Relaxed structures from a DFT study of these cases:
- HfCl4 adsorbed on a full inhibitor layer of hexafluoroacetylacetone (enol) (bound by Hhfac + NH2* → C5HO2F6* + NH3; 1.7 per nm²) on amorphous Si3N4 with 4.3 NH2 and 4.3 NH per nm²
- the reaction N-H* + HfCl4 → N-HfCl3* + HCl at a full inhibitor layer of hexafluoroacetylacetone (enol) (bound by Hhfac + NH2* → C5HO2F6* + NH3; 1.7 per nm²) on amorphous Si3N4 with 4.3 NH2 and 4.3 NH per nm²
- the reaction [C5HF6O2]* + HfCl4 → Cl* + [C5HF6O2]HfCl3 at a full inhibitor layer of hexafluoroacetylacetone (enol) (bound by Hhfac + NH2* → C5HO2F6* + NH3; 1.7 per nm²) on amorphous Si3N4 with 4.3 NH2 and 4.3 NH per nm²
- HfCl4 adsorbed on a full inhibitor layer of hexafluoroacetylacetone (enol) (bound by Hhfac + NH2* → C5HO2F6* + NH3; 1.7 per nm²), less one molecule per cell, on amorphous Si3N4 with 4.3 NH2 and 4.3 NH per nm²
- the reaction N-H* + HfCl4 → N-HfCl3* + HCl at a full inhibitor layer of hexafluoroacetylacetone (enol) (bound by Hhfac + NH2* → C5HO2F6* + NH3; 1.7 per nm²), less one molecule per cell, on amorphous Si3N4 with 4.3 NH2 and 4.3 NH per nm²
- the reaction [C5HF6O2]* + HfCl4 → Cl* + [C5HF6O2]HfCl3 at a full inhibitor layer of hexafluoroacetylacetone (enol) (bound by Hhfac + NH2* → C5HO2F6* + NH3; 1.7 per nm²), less one molecule per cell, on amorphous Si3N4 with 4.3 NH2 and 4.3 NH per nm²

They can include metastable forms and reference structures, such as a clean host or a free molecule. Learned potentials proposed many of the starting structures, and made any amorphous part.

A slab (C5Cl3F6H26HfN45O2Si31), relaxed in r2SCAN+rVV10 with the first 39 atoms held:
119
Lattice="10.7284 0 0 0.5929 10.8538 0 0 0 27.5" pbc="T T F"
H 2.188 4.547 6
H 5.754 2.33 6.18
H 10.494 4.261 6.169
H 3.997 7.335 6.398
H 6.981 8.052 6.417
H 3.483 2.948 6.589
H 6.258 10.457 6.727
H 5.228 4.859 6.786
Si 1.007 4.577 6.898
H 1.956 8.568 7.009
H 10.335 1.802 7.178
N 3.734 6.919 7.282
Si 5.192 1.868 7.478
N 3.711 2.662 7.536
N 8.811 6.255 7.483
H 2.967 10.382 7.474
N 5.474 0.144 7.553
H 8.732 0.884 7.605
H 11.187 8.916 7.608
N 0.959 6.191 7.706
Si 7.428 7.49 7.714
N 8.138 0.096 7.828
Si 4.791 5.75 7.882
Si 2.231 7.385 7.867
N 10.335 8.554 8.019
N 1.193 3.546 8.275
Si 10.277 6.88 8.401
N 3.258 10.443 8.433
Si 10.619 2.415 8.501
N 6.178 6.616 8.522
Si 6.697 0.455 8.707
N 6.376 2.136 8.839
Si 2.889 3.427 8.774
Si 9.291 9.658 8.783
Si 8.696 4.95 8.914
N 7.897 8.588 8.904
N 9.094 3.269 8.985
N 3.942 4.813 9.137
N 2.371 7.853 9.543
Si 2.257 0.788 9.621
N 0.536 1.132 9.555
Si 3.497 9.258 9.622
Si 7.492 3.032 9.845
N 9.792 5.964 9.779
N 7.279 4.747 9.896
N 3.073 2.255 9.998
N 4.985 8.631 10.007
Si 6.645 8.926 10.049
Si 6.433 6.211 10.221
N 7.109 10.535 10.349
N 9.639 10.514 10.317
Si 3.937 5.091 10.821
N 3.409 10.538 10.815
Si 10.512 0.27 10.89
Si 1.963 7.065 11.08
N 7.022 7.612 11.137
N 5.014 6.287 11.222
N 2.307 5.348 11.267
Si 10.002 5.761 11.438
N 7.783 2.469 11.464
Si 8.431 10.322 11.531
Si 3.658 2.463 11.62
N 4.655 3.79 11.59
Si 4.737 7.938 11.63
N 0.943 9.69 11.628
N 11.108 7.043 11.716
N 10.493 4.125 11.806
N 4.724 1.273 12.236
N 3.035 7.954 12.181
N 10.486 1.378 12.25
Si 9.404 2.774 12.277
Si 1.417 4.278 12.316
Si 4.371 10.716 12.27
N 8.999 8.857 12.408
H 5.034 4.044 12.5
N 8.726 6.043 12.533
Si 10.673 8.539 12.464
Si 6.438 1.778 12.569
N 2.197 2.753 12.552
Si 7.915 7.532 12.601
N 5.235 9.288 12.606
Si 2.136 9.391 12.814
N 7.362 0.376 12.893
Si 1.278 1.428 13.164
H 8.543 5.314 13.217
N 2.305 0.024 13.293
H 5.727 9.141 13.484
H 7.945 10.741 13.776
N 6.188 2.838 13.862
N 9.005 3.204 13.906
N 1.313 5.06 13.945
N 1.018 8.549 13.867
H 6.818 3.57 14.143
N 7.037 7.69 14.061
H 0.339 5.12 14.24
H 6.312 7.029 14.324
H 8.436 2.533 14.412
H 5.328 2.807 14.396
Cl 4.219 5.656 14.443
H 9.828 3.349 14.478
H 1.774 4.443 14.618
O 0.789 1.816 14.728
Hf 2.218 7.11 14.707
H 7.552 7.983 14.879
O 3.512 2.319 15.208
F 9.634 0.026 15.501
F 5.324 0.149 15.662
Cl 3.691 8.666 15.724
C 0.946 1.15 15.863
C 3.37 1.432 16.029
C 10.338 0.699 16.425
C 2.106 0.907 16.502
C 4.676 0.841 16.623
Cl 1.012 6.524 16.638
F 9.606 1.784 16.761
F 5.485 1.829 17.02
H 2.09 0.285 17.384
F 11.056 10.788 17.505
F 4.474 0.025 17.659

A slab (C5Cl4F6H27HfN45O2Si31), relaxed in r2SCAN+rVV10 with the first 39 atoms held:
121
Lattice="10.7284 0 0 0.5929 10.8538 0 0 0 27.5" pbc="T T F"
H 2.188 4.547 6
H 5.754 2.33 6.18
H 10.494 4.261 6.169
H 3.997 7.335 6.398
H 6.981 8.052 6.417
H 3.483 2.948 6.589
H 6.258 10.457 6.727
H 5.228 4.859 6.786
Si 1.007 4.577 6.898
H 1.956 8.568 7.009
H 10.335 1.802 7.178
N 3.734 6.919 7.282
Si 5.192 1.868 7.478
N 3.711 2.662 7.536
N 8.811 6.255 7.483
H 2.967 10.382 7.474
N 5.474 0.144 7.553
H 8.732 0.884 7.605
H 11.187 8.916 7.608
N 0.959 6.191 7.706
Si 7.428 7.49 7.714
N 8.138 0.096 7.828
Si 4.791 5.75 7.882
Si 2.231 7.385 7.867
N 10.335 8.554 8.019
N 1.193 3.546 8.275
Si 10.277 6.88 8.401
N 3.258 10.443 8.433
Si 10.619 2.415 8.501
N 6.178 6.616 8.522
Si 6.697 0.455 8.707
N 6.376 2.136 8.839
Si 2.889 3.427 8.774
Si 9.291 9.658 8.783
Si 8.696 4.95 8.914
N 7.897 8.588 8.904
N 9.094 3.269 8.985
N 3.942 4.813 9.137
N 2.371 7.853 9.543
Si 2.245 0.79 9.621
N 0.523 1.13 9.575
Si 3.485 9.26 9.632
Si 7.495 3.032 9.842
N 9.808 5.95 9.781
N 7.27 4.743 9.879
N 3.075 2.249 9.987
N 4.979 8.65 10.025
Si 6.642 8.92 10.036
Si 6.426 6.202 10.215
N 7.103 10.533 10.341
N 9.648 10.485 10.338
Si 3.929 5.093 10.821
N 3.373 10.544 10.83
Si 10.499 0.291 10.931
Si 1.968 7.058 11.083
N 7.018 7.6 11.098
N 5.01 6.284 11.236
N 2.303 5.349 11.263
Si 10.022 5.75 11.446
N 7.791 2.477 11.46
Si 8.403 10.332 11.531
Si 3.657 2.449 11.609
N 4.633 3.792 11.596
Si 4.743 7.939 11.637
N 11.094 7.086 11.692
N 0.898 9.718 11.752
N 10.532 4.139 11.865
N 3.034 7.984 12.135
N 4.734 1.265 12.221
N 10.482 1.388 12.29
Si 9.42 2.799 12.305
Si 4.372 10.716 12.272
Si 1.461 4.282 12.387
Si 10.565 8.543 12.39
N 8.91 8.843 12.405
N 2.216 2.706 12.55
H 5.099 3.982 12.485
N 8.688 6.004 12.472
Si 6.455 1.779 12.558
Si 7.861 7.477 12.581
N 5.249 9.288 12.622
Si 2.182 9.357 12.808
N 7.386 0.396 12.893
Si 1.283 1.419 13.223
H 8.604 5.332 13.229
N 2.91 10.827 13.335
H 5.551 9.131 13.577
N 6.157 2.895 13.819
H 7.911 10.743 13.773
N 8.983 3.254 13.907
N 1.531 5.161 13.884
N 0.951 8.452 13.925
N 6.919 7.434 14.003
H 1.249 7.464 13.98
H 6.947 3.389 14.211
H 2.485 5.375 14.158
H 9.745 3.691 14.41
H 6.783 6.53 14.434
H 8.649 2.518 14.523
H 5.506 2.6 14.534
H 1.097 4.728 14.691
H 7.101 8.128 14.723
Cl 0.861 1.916 15.168
F 9.779 6.991 15.188
C 0.555 8.879 15.329
O 10.283 9.806 15.297
H 2.741 8.889 15.807
Cl 7.239 10.13 15.851
C 10.686 7.594 15.981
C 1.78 9.292 16.09
F 0.881 6.682 16.301
Cl 8.466 2.105 16.915
Hf 9.402 10.63 16.965
F 10.048 7.949 17.115
C 1.689 10.134 17.131
F 4.055 10.124 17.316
O 11.307 10.65 17.604
F 2.41 1.07 17.911
C 2.927 10.584 17.882
Cl 8.6 9.883 19.026
F 2.897 10.153 19.15

A slab (ClH26N45Si31), relaxed in r2SCAN+rVV10 with the first 39 atoms held:
103
Lattice="10.7284 0 0 0.5929 10.8538 0 0 0 27.5" pbc="T T F"
H 2.188 4.547 6
H 5.754 2.33 6.18
H 10.494 4.261 6.169
H 3.997 7.335 6.398
H 6.981 8.052 6.417
H 3.483 2.948 6.589
H 6.258 10.457 6.727
H 5.228 4.859 6.786
Si 1.007 4.577 6.898
H 1.956 8.568 7.009
H 10.335 1.802 7.178
N 3.734 6.919 7.282
Si 5.192 1.868 7.478
N 3.711 2.662 7.536
N 8.811 6.255 7.483
H 2.967 10.382 7.474
N 5.474 0.144 7.553
H 8.732 0.884 7.605
H 11.187 8.916 7.608
N 0.959 6.191 7.706
Si 7.428 7.49 7.714
N 8.138 0.096 7.828
Si 4.791 5.75 7.882
Si 2.231 7.385 7.867
N 10.335 8.554 8.019
N 1.193 3.546 8.275
Si 10.277 6.88 8.401
N 3.258 10.443 8.433
Si 10.619 2.415 8.501
N 6.178 6.616 8.522
Si 6.697 0.455 8.707
N 6.376 2.136 8.839
Si 2.889 3.427 8.774
Si 9.291 9.658 8.783
Si 8.696 4.95 8.914
N 7.897 8.588 8.904
N 9.094 3.269 8.985
N 3.942 4.813 9.137
N 2.371 7.853 9.543
Si 2.262 0.796 9.617
N 0.539 1.137 9.564
Si 3.485 9.26 9.629
Si 7.5 3.028 9.839
N 9.795 5.969 9.783
N 7.275 4.739 9.893
N 3.07 2.266 10.007
N 4.98 8.625 9.997
Si 6.638 8.918 10.038
Si 6.423 6.198 10.215
N 7.103 10.531 10.344
N 9.647 10.519 10.318
Si 3.919 5.093 10.825
N 3.431 10.56 10.806
Si 10.53 0.26 10.9
Si 1.966 7.063 11.101
N 7.028 7.591 11.101
N 5.012 6.28 11.246
N 2.293 5.339 11.27
Si 10.034 5.743 11.439
N 7.798 2.456 11.458
Si 8.425 10.335 11.512
Si 3.654 2.45 11.632
N 4.629 3.793 11.608
Si 4.708 7.941 11.612
N 0.968 9.672 11.609
N 10.525 4.108 11.782
N 11.111 7.046 11.759
N 3.039 7.987 12.141
N 4.743 1.27 12.248
N 10.497 1.353 12.28
Si 9.446 2.776 12.276
Si 4.385 10.704 12.259
Si 1.438 4.257 12.385
Si 10.636 8.568 12.425
N 8.959 8.857 12.371
Si 6.462 1.776 12.547
H 5.102 4.01 12.482
N 8.729 6.022 12.508
Si 7.917 7.505 12.543
N 2.217 2.702 12.603
N 5.262 9.275 12.588
Si 2.144 9.354 12.841
N 7.391 0.387 12.899
Si 1.289 1.374 13.22
H 8.56 5.316 13.215
N 2.943 10.823 13.307
H 5.768 9.121 13.454
H 7.89 10.682 13.735
N 6.219 2.895 13.819
N 9.065 3.237 13.906
N 0.861 8.802 13.87
N 1.359 4.92 13.977
H 1.283 5.925 14.049
N 7.027 7.623 14.031
H 7.024 3.379 14.195
H 6.372 6.873 14.224
H 9.864 3.715 14.319
H 8.838 2.46 14.516
H 5.499 2.701 14.498
H 2.012 4.561 14.657
H 0.938 8.182 14.661
H 7.613 7.746 14.847
Cl 0.816 1.714 15.212

A slab (C5F6H27N45O2Si31), relaxed in r2SCAN+rVV10 with the first 39 atoms held:
116
Lattice="10.7284 0 0 0.5929 10.8538 0 0 0 25" pbc="T T F"
H 2.188 4.547 6
H 5.754 2.33 6.18
H 10.494 4.261 6.169
H 3.997 7.335 6.398
H 6.981 8.052 6.418
H 3.483 2.948 6.589
H 6.258 10.457 6.727
H 5.228 4.859 6.786
Si 1.007 4.577 6.898
H 1.956 8.568 7.009
H 10.335 1.802 7.179
N 3.734 6.919 7.282
Si 5.192 1.868 7.478
N 3.711 2.662 7.536
N 8.811 6.255 7.483
H 2.967 10.382 7.474
N 5.474 0.144 7.553
H 8.732 0.884 7.606
H 11.187 8.916 7.608
N 0.959 6.191 7.706
Si 7.428 7.49 7.714
N 8.138 0.096 7.828
Si 4.791 5.75 7.882
Si 2.231 7.385 7.867
N 10.335 8.554 8.019
N 1.193 3.546 8.275
Si 10.277 6.88 8.401
N 3.258 10.443 8.433
Si 10.619 2.415 8.501
N 6.178 6.616 8.522
Si 6.697 0.455 8.707
N 6.376 2.136 8.839
Si 2.889 3.427 8.774
Si 9.291 9.658 8.783
Si 8.696 4.95 8.914
N 7.897 8.588 8.904
N 9.094 3.269 8.985
N 3.942 4.813 9.137
N 2.371 7.853 9.543
N 0.535 1.106 9.507
Si 2.254 0.789 9.618
Si 3.496 9.253 9.609
Si 7.489 3.034 9.841
N 9.794 5.994 9.803
N 7.273 4.746 9.883
N 3.06 2.257 10.008
N 4.985 8.619 9.979
Si 6.641 8.924 10.033
Si 6.421 6.196 10.215
N 7.09 10.538 10.341
N 9.631 10.515 10.311
Si 3.895 5.086 10.829
N 3.407 10.522 10.814
Si 10.495 0.32 10.866
Si 1.961 7.045 11.087
N 7.006 7.603 11.114
N 5.008 6.265 11.234
N 2.258 5.335 11.259
N 7.758 2.5 11.466
Si 10.028 5.782 11.471
Si 8.406 10.368 11.512
Si 4.743 7.931 11.594
N 0.941 9.723 11.619
Si 3.558 2.444 11.681
N 4.533 3.796 11.67
N 10.497 4.17 11.837
N 0.395 7.097 11.816
N 10.46 1.456 12.134
N 3.048 7.956 12.117
N 4.728 1.294 12.239
Si 9.424 2.81 12.261
Si 4.407 10.723 12.257
Si 1.427 4.218 12.4
Si 10.617 8.624 12.384
N 8.952 8.88 12.368
H 5.024 4.011 12.534
N 8.701 6.049 12.514
Si 6.432 1.809 12.554
N 2.097 2.626 12.589
Si 7.897 7.531 12.564
N 5.262 9.277 12.569
Si 2.252 9.396 12.664
N 7.342 0.399 12.885
H 8.614 5.396 13.282
N 2.968 10.808 13.275
Si 1.128 1.251 13.35
H 5.74 9.112 13.449
N 6.21 2.909 13.845
H 7.986 10.777 13.772
N 9.118 3.141 13.944
N 1.497 4.942 13.978
H 1.956 5.84 14.034
N 7.003 7.631 14.039
N 1.001 8.812 13.969
O 10.549 0.189 14.128
H 7.045 3.331 14.235
H 6.437 6.825 14.277
H 9.858 3.688 14.373
H 8.952 2.322 14.519
H 5.512 2.686 14.54
H 1.204 7.949 14.469
H 1.867 4.33 14.694
H 7.528 7.917 14.853
C 0.76 10.022 14.932
O 1.469 1.798 14.972
F 9.177 9.34 15.145
C 10.299 9.62 15.841
C 1.695 0.84 15.876
C 1.869 10.415 15.871
F 3.882 1.568 16.351
F 10.599 8.512 16.55
H 2.183 9.752 16.666
F 9.986 10.593 16.694
C 2.671 1.334 16.914
F 2.268 2.496 17.454
F 2.863 0.462 17.912
